Relaxed structures from a DFT study of an adlayer of acac on Ni/Si-terminated NiSi(111)

They can include metastable forms and reference structures, such as a clean host or a free molecule. Learned potentials proposed many of the starting structures, and made any amorphous part.

A slab (C25H35Ni56O10Si64), relaxed in rev-vdW-DF2 with the first 68 atoms held:
190
Lattice="12.7812 0 0 -2.3901 12.0786 0 0 0 27.5" pbc="T T F"
Si 12.391 1.375 6
Si 5.402 4.395 6
Si 11.195 7.415 6
Si 4.207 10.434 6
Ni 7.761 0.351 6.214
Ni 0.773 3.371 6.214
Ni 6.566 6.391 6.214
Ni -0.422 9.41 6.214
Si 2.795 2.331 6.349
Si 8.588 5.351 6.349
Si 1.6 8.37 6.349
Si 7.393 11.39 6.349
Si 8.068 2.721 6.425
Si 1.08 5.741 6.425
Si 6.873 8.76 6.425
Si -0.115 11.78 6.425
Ni 10.09 1.681 6.56
Ni 3.102 4.701 6.56
Ni 8.895 7.721 6.56
Ni 1.907 10.74 6.56
Si 5.46 0.657 6.774
Si 11.253 3.677 6.774
Si 4.265 6.697 6.774
Si 10.058 9.716 6.774
Ni 4.741 2.824 7.511
Ni 10.534 5.844 7.511
Ni 3.546 8.863 7.511
Ni 9.339 11.883 7.511
Ni 1.213 1.257 7.78
Ni 7.007 4.277 7.78
Ni 0.018 7.296 7.78
Ni 5.811 10.316 7.78
Si 7.483 0.404 8.517
Si 0.494 3.424 8.517
Si 6.288 6.443 8.517
Si -0.701 9.463 8.517
Ni 8.646 2.4 8.731
Ni 1.658 5.42 8.731
Ni 7.451 8.439 8.731
Ni 0.463 11.459 8.731
Si 10.668 1.36 8.866
Si 3.16 1.75 8.942
Si 3.68 4.379 8.866
Si 8.953 4.77 8.942
Si 9.473 7.399 8.866
Si 1.965 7.789 8.942
Si 2.485 10.419 8.866
Si 7.758 10.809 8.942
Ni 5.182 0.71 9.077
Ni 10.975 3.73 9.077
Ni 3.987 6.749 9.077
Ni 9.78 9.769 9.077
Si 6.345 2.706 9.291
Si -0.643 5.725 9.291
Si 5.15 8.745 9.291
Si -1.838 11.765 9.291
Ni -0.167 1.853 10.028
Ni 5.627 4.873 10.028
Ni -1.362 7.892 10.028
Ni 4.432 10.912 10.028
Ni 9.087 0.286 10.296
Ni 2.099 3.305 10.296
Ni 7.892 6.325 10.296
Ni 0.903 9.345 10.296
Si 8.368 2.453 11.033
Si 1.38 5.472 11.033
Si 7.173 8.492 11.033
Si 0.185 11.512 11.033
Ni 3.75 1.431 11.18
Ni 8.332 10.505 11.24
Ni 9.525 4.482 11.267
Ni 2.554 7.467 11.262
Si 5.774 0.394 11.38
Si 11.043 0.78 11.423
Si 11.544 3.405 11.411
Si 9.85 6.81 11.401
Si 10.328 9.427 11.389
Si 2.864 9.82 11.383
Ni -0.914 5.735 11.547
Si 4.529 6.346 11.501
Ni -2.097 11.778 11.535
Ni 6.067 2.728 11.593
Si 4.025 3.769 11.579
Ni 4.863 8.717 11.555
Si 1.478 1.724 11.73
Si 7.244 4.735 11.745
Si 0.27 7.734 11.797
Si 6.043 10.768 11.788
Ni -0.537 9.926 12.547
Ni 0.643 3.919 12.647
Ni 7.654 0.917 12.652
Ni 6.444 6.94 12.685
Ni 1.742 11.381 12.718
Ni 9.955 2.37 12.804
Ni 8.752 8.334 12.799
Ni 2.963 5.273 13.033
Si 3.439 1.386 13.531
Ni 11.671 0.329 13.583
Ni 10.354 6.415 13.579
Si 2.2 7.378 13.624
Ni 3.319 9.456 13.571
Si 8.056 10.399 13.606
Ni 4.625 3.424 13.79
Ni 1.156 1.726 13.892
Si 9.263 4.324 13.945
Ni 6.913 4.677 13.921
Si 5.485 8.612 13.941
Si -1.359 11.592 13.902
Si 3.639 11.751 13.893
Si 11.87 2.608 13.991
Si -0.403 5.492 14.014
Ni -0.09 7.729 13.988
Si 10.654 8.747 13.961
Ni 5.747 10.821 14.009
Si 9.482 0.645 14.148
Si 6.716 2.464 14.12
Si 4.919 5.756 14.206
Si 8.169 6.617 14.239
Si 1.123 9.734 14.17
Si 2.236 3.651 14.673
O 6.757 1.702 15.639
O 5.32 8.187 15.552
O 0.499 10.371 15.612
C -0.874 10.773 15.636
C 6.288 0.343 15.697
C 11.764 3.29 15.806
O 9.449 3.964 15.755
C -0.132 4.632 15.791
O 8.071 7.15 15.841
C -1.867 9.521 15.753
O 9.357 0.733 15.851
O 1.221 4.271 15.883
C 4.994 6.833 15.945
O 3.358 3.101 15.978
H 2.855 7.286 16.039
O -0.23 7.872 16.03
C 4.988 11.428 16.046
H 9.995 9.873 16.236
C 6.343 11.636 16.216
H 4.295 0.837 16.387
H -0.43 2.615 16.445
C 10.427 3.405 16.365
H 4.614 10.486 16.458
H 8.188 10.594 16.51
H 1.934 0.571 16.614
H 5.612 4.109 16.644
C -1.113 8.569 16.573
C 5.141 0.203 16.682
C 3.651 6.87 16.674
H 2.394 11.243 16.71
C -1.056 11.745 16.783
C 6.051 6.414 16.924
C 7.381 6.625 16.896
H -2.105 12.065 16.859
H 11.33 5.821 17.039
H 3.338 5.868 17.001
C 7.21 10.705 17.004
C -0.448 5.373 17.083
H 6.744 9.717 17.12
C 3.689 3.347 17.253
H 0.295 6.154 17.262
H 5.652 2.534 17.382
C 5.163 3.513 17.448
H 3.742 7.518 17.564
H 5.47 0.482 17.699
C 10.116 2.87 17.725
H -0.745 11.308 17.747
H 9.049 2.624 17.801
H 9.083 5.681 17.787
H -0.412 4.651 17.914
H 5.673 6.014 17.865
H 10.746 2.002 17.955
O 0.813 2.278 17.962
H 7.395 11.15 17.998
C 8.271 6.367 18.073
C -1.228 8.569 18.071
C 2.893 3.389 18.374
H 5.396 3.953 18.425
H 8.74 7.309 18.406
H 10.611 9.015 18.41
H 10.358 3.649 18.472
H -1.112 7.556 18.478
H -0.395 9.178 18.464
C 1.537 2.98 18.676
H 7.715 5.936 18.916
H 3.442 3.718 19.261
C 1.037 3.416 20.049
H 1.077 4.512 20.146
H 0.009 3.066 20.198
H 1.678 3 20.843

A slab (C25H35Ni56O10Si64), relaxed in rev-vdW-DF2 with the first 68 atoms held:
190
Lattice="12.7812 0 0 -2.3901 12.0786 0 0 0 27.5" pbc="T T F"
Si 12.391 1.375 6
Si 5.402 4.395 6
Si 11.195 7.415 6
Si 4.207 10.434 6
Ni 7.761 0.351 6.214
Ni 0.773 3.371 6.214
Ni 6.566 6.391 6.214
Ni -0.422 9.41 6.214
Si 2.795 2.331 6.349
Si 8.588 5.351 6.349
Si 1.6 8.37 6.349
Si 7.393 11.39 6.349
Si 8.068 2.721 6.425
Si 1.08 5.741 6.425
Si 6.873 8.76 6.425
Si -0.115 11.78 6.425
Ni 10.09 1.681 6.56
Ni 3.102 4.701 6.56
Ni 8.895 7.721 6.56
Ni 1.907 10.74 6.56
Si 5.46 0.657 6.774
Si 11.253 3.677 6.774
Si 4.265 6.697 6.774
Si 10.058 9.716 6.774
Ni 4.741 2.824 7.511
Ni 10.534 5.844 7.511
Ni 3.546 8.863 7.511
Ni 9.339 11.883 7.511
Ni 1.213 1.257 7.78
Ni 7.007 4.277 7.78
Ni 0.018 7.296 7.78
Ni 5.811 10.316 7.78
Si 7.483 0.404 8.517
Si 0.494 3.424 8.517
Si 6.288 6.443 8.517
Si -0.701 9.463 8.517
Ni 8.646 2.4 8.731
Ni 1.658 5.42 8.731
Ni 7.451 8.439 8.731
Ni 0.463 11.459 8.731
Si 10.668 1.36 8.866
Si 3.16 1.75 8.942
Si 3.68 4.379 8.866
Si 8.953 4.77 8.942
Si 9.473 7.399 8.866
Si 1.965 7.789 8.942
Si 2.485 10.419 8.866
Si 7.758 10.809 8.942
Ni 5.182 0.71 9.077
Ni 10.975 3.73 9.077
Ni 3.987 6.749 9.077
Ni 9.78 9.769 9.077
Si 6.345 2.706 9.291
Si -0.643 5.725 9.291
Si 5.15 8.745 9.291
Si -1.838 11.765 9.291
Ni -0.167 1.853 10.028
Ni 5.627 4.873 10.028
Ni -1.362 7.892 10.028
Ni 4.432 10.912 10.028
Ni 9.087 0.286 10.296
Ni 2.099 3.305 10.296
Ni 7.892 6.325 10.296
Ni 0.903 9.345 10.296
Si 8.368 2.453 11.033
Si 1.38 5.472 11.033
Si 7.173 8.492 11.033
Si 0.185 11.512 11.033
Ni 3.736 1.424 11.179
Ni 8.337 10.507 11.243
Ni 9.531 4.487 11.262
Ni 2.558 7.466 11.254
Si 5.776 0.405 11.373
Si 11.056 0.774 11.431
Si 11.55 3.407 11.404
Si 9.847 6.821 11.383
Si 10.339 9.44 11.384
Si 2.868 9.823 11.374
Ni -0.912 5.74 11.548
Si 4.553 6.369 11.461
Ni 4.87 8.728 11.549
Ni -2.088 11.778 11.533
Ni 6.066 2.736 11.602
Si 4.027 3.773 11.562
Si 7.249 4.738 11.736
Si 0.268 7.738 11.775
Si 6.05 10.774 11.789
Si 1.452 1.743 11.851
Ni -0.538 9.954 12.574
Ni 7.665 0.926 12.656
Ni 0.635 3.925 12.691
Ni 6.45 6.958 12.681
Ni 1.751 11.379 12.723
Ni 9.963 2.368 12.794
Ni 8.748 8.344 12.794
Ni 2.978 5.326 12.962
Si 3.506 1.397 13.518
Ni 11.721 0.326 13.612
Ni 10.324 6.433 13.557
Si 2.208 7.398 13.607
Ni 3.35 9.473 13.553
Si 8.076 10.409 13.61
Ni 4.673 3.442 13.769
Si 9.258 4.349 13.878
Ni 6.919 4.698 13.906
Ni -0.099 7.689 13.949
Si 5.501 8.629 13.938
Si 10.662 8.753 13.916
Si 3.653 11.771 13.881
Si 11.868 2.618 13.995
Si -0.505 5.475 14.043
Ni 5.764 10.836 14.012
Si -1.307 11.584 14.029
Si 9.51 0.649 14.146
Ni 1.252 1.773 14.107
Si 6.734 2.478 14.123
Si 4.926 5.793 14.148
Si 1.155 9.668 14.116
Si 8.16 6.641 14.245
Si 2.16 3.892 14.565
O 5.323 8.19 15.547
O 0.564 10.159 15.61
C 6.293 0.361 15.689
O 6.742 1.728 15.655
O 3.551 3.566 15.698
O 9.388 4.027 15.705
C 10.907 9.432 15.725
C -0.78 10.613 15.736
C 11.691 3.324 15.812
C -0.188 4.668 15.83
O 9.365 0.748 15.851
O 1.197 4.389 15.87
C 4.963 6.834 15.904
O 8.062 7.115 15.873
H 2.828 7.326 16.003
O -0.309 7.735 16.01
C 4.99 11.45 16.052
O 1.205 1.771 16.236
H 9.998 9.839 16.185
C 6.346 11.65 16.211
H 4.278 0.828 16.307
C 10.342 3.465 16.339
H 12.212 2.608 16.45
C -1.226 8.401 16.533
H 4.615 10.507 16.46
H 8.197 10.618 16.511
C 5.118 0.197 16.632
C 3.618 6.89 16.631
H 2.378 11.235 16.632
H 5.756 3.969 16.8
H 3.285 5.892 16.95
C 5.997 6.369 16.878
C 7.33 6.565 16.886
C 3.735 3.237 16.97
C 7.213 10.713 16.996
H 6.754 9.719 17.09
C -0.802 11.258 17.108
C -0.476 5.321 17.172
H 11.275 5.697 17.205
H -0.052 12.049 17.153
H -1.794 11.656 17.345
C 1.535 2.115 17.4
H 0.227 6.131 17.37
C 5.107 3.463 17.52
H 3.723 7.533 17.524
H 5.398 0.47 17.665
C 9.973 2.931 17.689
H 10.394 1.927 17.827
H 5.574 2.502 17.771
C 2.768 2.702 17.784
H 8.881 2.888 17.789
H 9.038 5.667 17.819
H 5.6 5.952 17.801
H -0.516 10.514 17.866
H -0.359 4.557 17.96
C -1.523 8.255 18.003
H 7.38 11.14 18.002
C 8.158 6.264 18.099
H 12.464 1.307 18.202
H 10.681 7.336 18.167
H 5.042 4.051 18.448
H 10.665 9.096 18.38
H 10.396 3.581 18.474
C 0.593 1.805 18.552
H 8.516 7.201 18.557
H -0.586 8.164 18.572
H 3.017 2.653 18.847
H 7.578 5.715 18.852
H 0.324 2.733 19.08
H 1.096 1.152 19.283

A slab (C25H35Ni56O10Si64), relaxed in rev-vdW-DF2 with the first 68 atoms held:
190
Lattice="12.7812 0 0 -2.3901 12.0786 0 0 0 27.5" pbc="T T F"
Si 12.391 1.375 6
Si 5.402 4.395 6
Si 11.195 7.415 6
Si 4.207 10.434 6
Ni 7.761 0.351 6.214
Ni 0.773 3.371 6.214
Ni 6.566 6.391 6.214
Ni -0.422 9.41 6.214
Si 2.795 2.331 6.349
Si 8.588 5.351 6.349
Si 1.6 8.37 6.349
Si 7.393 11.39 6.349
Si 8.068 2.721 6.425
Si 1.08 5.741 6.425
Si 6.873 8.76 6.425
Si -0.115 11.78 6.425
Ni 10.09 1.681 6.56
Ni 3.102 4.701 6.56
Ni 8.895 7.721 6.56
Ni 1.907 10.74 6.56
Si 5.46 0.657 6.774
Si 11.253 3.677 6.774
Si 4.265 6.697 6.774
Si 10.058 9.716 6.774
Ni 4.741 2.824 7.511
Ni 10.534 5.844 7.511
Ni 3.546 8.863 7.511
Ni 9.339 11.883 7.511
Ni 1.213 1.257 7.78
Ni 7.007 4.277 7.78
Ni 0.018 7.296 7.78
Ni 5.811 10.316 7.78
Si 7.483 0.404 8.517
Si 0.494 3.424 8.517
Si 6.288 6.443 8.517
Si -0.701 9.463 8.517
Ni 8.646 2.4 8.731
Ni 1.658 5.42 8.731
Ni 7.451 8.439 8.731
Ni 0.463 11.459 8.731
Si 10.668 1.36 8.866
Si 3.16 1.75 8.942
Si 3.68 4.379 8.866
Si 8.953 4.77 8.942
Si 9.473 7.399 8.866
Si 1.965 7.789 8.942
Si 2.485 10.419 8.866
Si 7.758 10.809 8.942
Ni 5.182 0.71 9.077
Ni 10.975 3.73 9.077
Ni 3.987 6.749 9.077
Ni 9.78 9.769 9.077
Si 6.345 2.706 9.291
Si -0.643 5.725 9.291
Si 5.15 8.745 9.291
Si -1.838 11.765 9.291
Ni -0.167 1.853 10.028
Ni 5.627 4.873 10.028
Ni -1.362 7.892 10.028
Ni 4.432 10.912 10.028
Ni 9.087 0.286 10.296
Ni 2.099 3.305 10.296
Ni 7.892 6.325 10.296
Ni 0.903 9.345 10.296
Si 8.368 2.453 11.033
Si 1.38 5.472 11.033
Si 7.173 8.492 11.033
Si 0.185 11.512 11.033
Ni 3.721 1.456 11.283
Ni 9.509 4.484 11.319
Ni 2.521 7.501 11.332
Ni 8.337 10.504 11.278
Si 5.726 0.357 11.435
Si 11.049 0.757 11.389
Si 11.511 3.369 11.435
Si 4.067 3.79 11.405
Si 9.84 6.83 11.424
Si 2.859 9.834 11.422
Ni 6.062 2.691 11.521
Ni -0.931 5.698 11.513
Si 4.538 6.398 11.471
Ni 4.88 8.731 11.55
Si 10.331 9.403 11.46
Ni -2.115 11.735 11.543
Si 1.444 1.682 11.717
Si 6.066 10.735 11.738
Si 7.207 4.726 11.76
Si 0.222 7.732 11.761
Ni 7.633 0.9 12.641
Ni 9.904 2.275 12.742
Ni 0.653 3.853 12.664
Ni -0.548 9.965 12.668
Ni 2.902 5.286 12.755
Ni 6.406 6.965 12.768
Ni 1.723 11.383 12.787
Ni 8.736 8.372 12.867
Ni 11.525 0.239 13.537
Ni 10.396 6.319 13.54
Ni 4.585 3.31 13.555
Ni 3.385 9.381 13.588
Si 6.734 2.561 13.797
Si -0.188 5.613 13.762
Ni 5.576 10.838 13.846
Ni 1.048 1.639 13.883
Ni 6.806 4.723 13.935
Ni -0.16 7.79 13.94
Si -1.532 11.543 13.949
Si 11.765 2.532 13.998
Si 9.225 4.236 13.96
Si 2.189 7.298 13.963
Si 7.931 10.26 14.015
Si 3.414 1.171 14.116
Si 4.702 5.58 14.122
Si 5.518 8.622 14.069
Si 3.525 11.703 14.066
Si 9.387 0.574 14.201
Si 2.408 3.488 14.164
Si 8.192 6.541 14.202
Si 1.194 9.666 14.231
Si 10.521 8.508 14.298
O 11.274 3.051 15.512
O -1.673 10.851 15.548
O 5.53 0.18 15.6
O 4.048 5.986 15.618
O 7.716 9.555 15.601
O 2.172 3.618 15.832
C 10.078 3.812 15.792
C 2.785 6.674 15.808
O 9.367 0.827 15.867
O 8.055 6.607 15.881
C 6.406 9.1 15.936
O 1.047 9.915 15.883
H 5.556 11.126 15.937
C 4.268 0.841 15.953
H 5.252 2.797 16.088
H 11.358 5.549 16.113
O 10.364 8.355 16.063
H 3.729 8.574 16.186
H 11.912 1.006 16.541
C 1.762 5.868 16.526
H 0.899 1.17 16.607
C 9.092 3.074 16.613
C 1.569 4.535 16.625
C 10.532 5.018 16.604
C 5.653 10.248 16.594
C 8.806 1.759 16.688
C 4.655 2.116 16.707
H 9.709 5.718 16.742
C 3.082 7.862 16.706
C 10.552 11.24 16.672
C 7.051 6.789 16.776
C 6.357 7.936 16.839
H 4.645 9.984 16.932
C 0.887 10.745 16.932
C 1.132 12.071 16.931
C 0.049 0.6 17.006
H 3.759 2.653 17.036
H 2.158 8.376 16.969
H 6.529 4.741 17.072
H 1.144 6.462 17.206
C 10.098 8.883 17.221
H -0.042 3.295 17.323
H 8.56 3.7 17.327
H 7.131 0.594 17.391
C 10.082 10.249 17.515
H 6.253 10.575 17.46
H 5.246 1.831 17.592
H 10.877 4.664 17.591
H 3.572 7.502 17.627
H 5.582 7.976 17.602
C 0.776 3.906 17.727
C 6.794 5.625 17.678
C 7.963 1.193 17.788
H 3.278 0.494 17.873
H -0.189 9.189 17.971
H -0.031 0.742 18.094
H 8.81 7.516 18.224
C 0.509 10.009 18.189
H 1.441 3.246 18.311
H 7.685 5.364 18.275
H 10.532 7.075 18.282
C 9.83 7.918 18.332
H 8.575 0.537 18.428
H 7.559 2.001 18.412
H 0.365 4.667 18.403
H 5.962 5.84 18.36
H 9.741 10.542 18.506
H 1.408 9.566 18.649
H 0.056 10.686 18.925
H 9.908 8.412 19.308
